Relaxed structures: InP/MgSe on In0.3125Ga0.6875As(110)

Each layer is strained to the substrate's lattice, and an alloy is one quasirandom cell.

A superlattice of the two layers (In8Mg8P8Se8), relaxed in r2SCAN:
32
Lattice="4.092 0 0 0 5.787 0 0 0 34.0522" pbc="T T T"
P 2.046 4.318 0.985
In 0 5.755 1.143
In 2.046 2.977 3.131
P 0 1.495 3.157
In 0 0.07 5.263
P 2.046 4.376 5.255
P 0 1.484 7.372
In 2.046 2.963 7.367
In 0 0.07 9.482
P 2.046 4.378 9.478
P 0 1.482 11.594
In 2.046 2.963 11.587
In 0 0.083 13.718
P 2.046 4.388 13.693
In 2.046 2.861 15.706
P 0 1.424 15.865
Mg 0 0.028 17.932
Se 2.046 4.294 17.973
Se 0 1.372 20.108
Mg 2.046 2.868 20.104
Se 2.046 4.27 22.238
Mg 0 5.77 22.246
Se 0 1.378 24.383
Mg 2.046 2.88 24.379
Se 2.046 4.272 26.519
Mg 0 5.773 26.522
Se 0 1.376 28.664
Mg 2.046 2.877 28.656
Se 2.046 4.265 30.794
Mg 0 5.761 30.797
Se 0 1.4 32.929
Mg 2.046 2.921 32.97
